Relaxed structures: I4/mcm KN3(001) on Pm-3m BaSnO3(110)

2 cells of KN3(001) on 3 of BaSnO3(110), with [010] along [1-10]; the film is strained by +2.1% and −3.8% in the plane and +0.9% along its normal. The learned potential PET-MAD placed the film on the substrate, for up to three pairs of terminations. DFT then relaxed up to 6 Å on each side of the interface, with the rest of the substrate held and the rest of the film rigid, and the same atoms of each slab alone.

The interface (21 Ba, 24 K, 72 N, 63 O and 21 Sn atoms), relaxed in r2SCAN+rVV10:
201
Lattice="0 5.8312 0 -12.3698 0 0 0 0 56" pbc="T T F"
O -10.307 4.471 7.35
O -6.184 4.471 7.35
O -2.061 4.471 7.35
Ba -8.245 5.684 8.358
Ba -4.122 5.684 8.358
Ba 0.001 5.684 8.358
O -8.245 2.621 8.502
O -4.122 2.621 8.502
O 0.001 2.621 8.502
Sn -10.307 2.974 8.599
Sn -6.183 2.974 8.599
Sn -2.06 2.974 8.599
O -10.308 1.304 9.797
O -6.185 1.304 9.797
O -2.061 1.304 9.797
O -10.312 4.23 10.17
O -6.188 4.23 10.17
O -2.065 4.23 10.17
O -8.247 0.017 11.429
O -4.124 0.017 11.429
O -0.001 0.017 11.429
Sn -10.309 5.826 11.433
Sn -6.185 5.826 11.433
Sn -2.062 5.826 11.433
Ba -8.249 2.889 11.48
Ba -4.126 2.889 11.48
Ba -0.003 2.889 11.48
O -10.308 1.458 12.902
O -6.185 1.458 12.902
O -2.062 1.458 12.902
O -10.308 4.373 12.902
O -6.185 4.373 12.902
O -2.062 4.373 12.902
Ba -8.246 0 14.36
Ba -4.123 0 14.36
Ba 0 0 14.36
Sn -10.308 2.916 14.36
O -8.246 2.916 14.36
Sn -6.185 2.916 14.36
O -4.123 2.916 14.36
Sn -2.062 2.916 14.36
O 0 2.916 14.36
O -10.308 1.458 15.817
O -6.185 1.458 15.817
O -2.062 1.458 15.817
O -10.308 4.373 15.817
O -6.185 4.373 15.817
O -2.062 4.373 15.817
Sn -10.308 0 17.275
O -8.246 0 17.275
Sn -6.185 0 17.275
O -4.123 0 17.275
Sn -2.062 0 17.275
O 0 0 17.275
Ba -8.246 2.916 17.275
Ba -4.123 2.916 17.275
Ba 0 2.916 17.275
O -10.308 1.458 18.733
O -6.185 1.458 18.733
O -2.062 1.458 18.733
O -10.308 4.373 18.733
O -6.185 4.373 18.733
O -2.062 4.373 18.733
Ba -8.246 0 20.191
Ba -4.123 0 20.191
Ba 0 0 20.191
Sn -10.308 2.916 20.191
O -8.246 2.916 20.191
Sn -6.185 2.916 20.191
O -4.123 2.916 20.191
Sn -2.062 2.916 20.191
O 0 2.916 20.191
O -10.308 1.458 21.649
O -6.185 1.458 21.649
O -2.062 1.458 21.649
O -10.308 4.373 21.649
O -6.185 4.373 21.649
O -2.062 4.373 21.649
O -4.109 0.014 23.092
Sn -2.062 0.003 23.1
O -0.015 0.012 23.093
Ba -12.361 2.886 23.097
Ba -8.246 2.9 23.091
Ba -4.133 2.885 23.097
Sn -10.311 5.825 23.109
O -8.246 5.825 23.144
Sn -6.181 5.823 23.11
O -10.398 4.283 24.439
O -6.094 4.28 24.441
O -2.064 4.325 24.499
O -10.364 1.369 24.663
O -6.13 1.365 24.667
O -2.059 1.374 24.702
O -8.247 2.795 25.791
Sn -10.274 2.944 26.014
Sn -6.219 2.936 26.016
Sn -2.062 2.979 26.014
Ba -12.343 5.699 25.986
Ba -4.149 5.692 25.992
O -4.104 2.668 26.113
O -0.019 2.684 26.107
Ba -8.242 5.73 26.057
O -6.199 4.44 27.263
O -10.284 4.454 27.26
O -2.067 4.327 27.453
N -10.026 1.473 27.808
N -6.493 1.456 27.83
N -5.506 1.043 28.34
N -11.016 1.079 28.328
N -12.009 0.709 28.804
N -4.512 0.661 28.801
K -4.592 3.54 29.182
K -11.926 3.599 29.161
K -8.388 5.378 29.596
K -2.09 5.818 29.861
N -9.246 1.786 31.228
N -8.399 2.599 31.282
N -7.553 3.417 31.338
N -1.366 3.54 31.287
N -10.618 4.811 31.331
N -6.245 0.478 31.433
N -2.226 2.745 31.419
N -3.085 1.955 31.541
N -4.376 4.885 31.533
N -5.314 5.6 31.49
N -11.494 5.57 31.556
N -0.004 0.482 31.764
K -11.463 2.705 33.082
K -5.383 2.667 33.081
K -8.434 5.568 33.129
K -2.261 5.578 33.257
N -10.671 0.564 34.883
N -4.487 0.564 34.883
N -7.577 1.878 34.88
N -1.392 1.878 34.88
N -8.438 2.667 34.885
N -2.253 2.667 34.885
N -9.297 3.457 34.889
N -3.112 3.457 34.889
N -6.205 4.773 34.885
N -0.02 4.773 34.885
N -11.531 5.584 34.884
N -5.346 5.584 34.884
K -11.532 2.665 36.628
K -5.347 2.665 36.628
K -8.438 5.586 36.624
K -2.253 5.586 36.624
N -6.205 0.541 38.373
N -0.02 0.541 38.373
N -9.297 1.857 38.369
N -3.112 1.857 38.369
N -8.438 2.668 38.367
N -2.253 2.668 38.367
N -7.579 3.479 38.367
N -1.394 3.479 38.367
N -10.67 4.793 38.363
N -4.485 4.793 38.363
N -11.53 5.582 38.368
N -5.345 5.582 38.368
K -11.53 2.67 40.108
K -5.346 2.67 40.108
K -8.439 5.581 40.111
K -2.254 5.581 40.111
N -7.577 1.878 41.846
N -1.392 1.878 41.846
N -10.671 0.564 41.85
N -4.487 0.564 41.85
N -8.438 2.667 41.851
N -2.253 2.667 41.851
N -9.297 3.457 41.856
N -3.112 3.457 41.856
N -6.205 4.773 41.852
N -0.02 4.773 41.852
N -11.531 5.584 41.851
N -5.346 5.584 41.851
K -11.534 2.671 43.605
K -5.348 2.671 43.605
K -8.44 5.589 43.606
K -2.255 5.589 43.606
N -6.201 0.559 45.342
N -0.016 0.559 45.342
N -10.676 4.779 45.344
N -4.491 4.779 45.344
N -11.529 5.586 45.337
N -5.344 5.586 45.337
N -9.291 1.858 45.423
N -3.107 1.858 45.423
N -8.442 2.669 45.425
N -2.257 2.669 45.425
N -7.593 3.48 45.425
N -1.408 3.48 45.425
K -8.446 5.586 47.148
K -2.261 5.586 47.148
K -11.531 2.674 47.157
K -5.346 2.674 47.157
N -7.54 1.912 48.588
N -1.356 1.912 48.588
N -8.438 2.672 48.597
N -2.253 2.672 48.597
N -9.339 3.429 48.603
N -3.154 3.429 48.603

The strained slab of I4/mcm KN3(001) alone (24 K and 72 N atoms), relaxed in r2SCAN+rVV10:
96
Lattice="0 5.8312 0 -12.3698 0 0 0 0 33.6" pbc="T T F"
N -10.632 0.48 6.61
N -4.444 0.482 6.611
N -6.249 4.802 6.617
N -0.066 4.8 6.619
N -11.534 5.556 6.61
N -5.346 5.558 6.609
K -11.545 2.632 8.017
K -5.359 2.634 8.016
K -8.446 5.547 8.016
K -2.261 5.547 8.019
N -6.211 0.523 9.78
N -0.026 0.522 9.782
N -9.309 1.827 9.828
N -3.125 1.828 9.828
N -8.45 2.631 9.832
N -2.265 2.632 9.834
N -7.591 3.435 9.827
N -1.405 3.435 9.831
N -10.685 4.74 9.778
N -4.5 4.741 9.779
N -11.54 5.547 9.779
N -5.356 5.548 9.779
K -11.541 2.633 11.552
K -5.357 2.633 11.551
K -8.45 5.546 11.557
K -2.265 5.547 11.558
N -10.683 0.527 13.313
N -4.498 0.527 13.313
N -7.589 1.841 13.31
N -1.404 1.841 13.31
N -8.449 2.631 13.315
N -2.264 2.631 13.315
N -9.309 3.421 13.319
N -3.124 3.421 13.319
N -6.216 4.737 13.315
N -0.032 4.737 13.315
N -11.542 5.548 13.314
N -5.357 5.548 13.314
K -11.543 2.629 15.058
K -5.358 2.629 15.058
K -8.45 5.549 15.054
K -2.265 5.549 15.054
N -6.216 0.505 16.802
N -0.032 0.505 16.802
N -9.309 1.821 16.799
N -3.124 1.821 16.799
N -8.45 2.632 16.797
N -2.265 2.632 16.797
N -7.591 3.443 16.797
N -1.406 3.443 16.797
N -10.681 4.757 16.793
N -4.497 4.757 16.793
N -11.542 5.546 16.798
N -5.357 5.546 16.798
K -11.542 2.634 18.538
K -5.357 2.634 18.538
K -8.451 5.545 18.541
K -2.266 5.545 18.541
N -10.683 0.527 20.28
N -4.498 0.527 20.28
N -7.589 1.841 20.276
N -1.404 1.841 20.276
N -8.449 2.631 20.281
N -2.264 2.631 20.281
N -9.309 3.421 20.286
N -3.124 3.421 20.286
N -6.216 4.737 20.282
N -0.032 4.737 20.282
N -11.542 5.548 20.281
N -5.357 5.548 20.281
K -11.545 2.634 22.035
K -5.36 2.634 22.035
K -8.451 5.553 22.036
K -2.266 5.553 22.036
N -6.212 0.523 23.772
N -0.027 0.523 23.772
N -10.688 4.743 23.773
N -4.503 4.743 23.773
N -11.541 5.55 23.767
N -5.356 5.55 23.767
N -9.303 1.822 23.853
N -3.118 1.822 23.853
N -8.453 2.633 23.855
N -2.268 2.633 23.855
N -7.604 3.444 23.855
N -1.419 3.444 23.855
K -11.542 2.638 25.587
K -5.357 2.638 25.587
K -8.457 5.55 25.578
K -2.273 5.55 25.578
N -7.552 1.876 27.018
N -1.367 1.876 27.018
N -8.45 2.636 27.027
N -2.265 2.636 27.027
N -9.35 3.393 27.033
N -3.165 3.393 27.033
